Relaxed crystal structures

Zr2Co2Pb (Cmmm), relaxed in r2SCAN:
{"group": "Cmmm", "cell": {"a": 4.055, "b": 13.504, "c": 3.339}, "sites": [["Zr", "4i", 0, 0.1438, 0], ["Co", "4j", 0, 0.2996, 0.5], ["Pb", "2c", 0.5, 0, 0.5]]}

Co2AlSi2 (P-3m1), relaxed in r2SCAN:
{"group": "P-3m1", "cell": {"a": 3.893, "c": 4.583}, "sites": [["Al", "1a", 0, 0, 0], ["Co", "2d", "1/3", "2/3", 0.1618], ["Si", "2d", "1/3", "2/3", 0.6519]]}

Co2Al2Si (P-4c2), relaxed in r2SCAN:
{"group": "P-4c2", "cell": {"a": 5.456, "c": 8.318}, "sites": [["Co", "2c", 0, 0, 0], ["Co", "2b", 0.5, 0.5, 0.25], ["Co", "4i", 0, 0.5, 0.1522], ["Si", "4e", 0.1733, 0.1733, 0.25], ["Al", "8j", 0.3512, 0.2107, 0.5818]]}

Co2Ga2Ge (P-4c2), relaxed in r2SCAN:
{"group": "P-4c2", "cell": {"a": 5.493, "c": 8.935}, "sites": [["Co", "2c", 0, 0, 0], ["Co", "2b", 0.5, 0.5, 0.25], ["Co", "4i", 0, 0.5, 0.1328], ["Ge", "4e", 0.1822, 0.1822, 0.25], ["Ga", "8j", 0.3482, 0.2211, 0.5819]]}

LuCo2B2 (I4/mmm), relaxed in r2SCAN:
{"group": "I4/mmm", "cell": {"a": 3.498, "c": 9.013}, "sites": [["Lu", "2a", 0, 0, 0], ["Co", "4d", 0, 0.5, 0.25], ["B", "4e", 0, 0, 0.3566]]}

Co2GaGe2 (P-3m1), relaxed in r2SCAN:
{"group": "P-3m1", "cell": {"a": 4.053, "c": 4.719}, "sites": [["Ga", "1a", 0, 0, 0], ["Co", "2d", "1/3", "2/3", 0.152], ["Ge", "2d", "1/3", "2/3", 0.6515]]}

Co2AlSi2 (P3m1), relaxed in r2SCAN:
{"group": "P3m1", "cell": {"a": 3.821, "c": 4.758}, "sites": [["Si", "1a", 0, 0, 0], ["Co", "1b", "1/3", "2/3", 0.1577], ["Co", "1c", "2/3", "1/3", 0.8622], ["Al", "1b", "1/3", "2/3", 0.6484], ["Si", "1c", "2/3", "1/3", 0.3608]]}

Co2Ge2Si (P-3m1), relaxed in r2SCAN:
{"group": "P-3m1", "cell": {"a": 3.925, "c": 4.812}, "sites": [["Si", "1a", 0, 0, 0], ["Co", "2d", "1/3", "2/3", 0.1497], ["Ge", "2d", "1/3", "2/3", 0.6493]]}
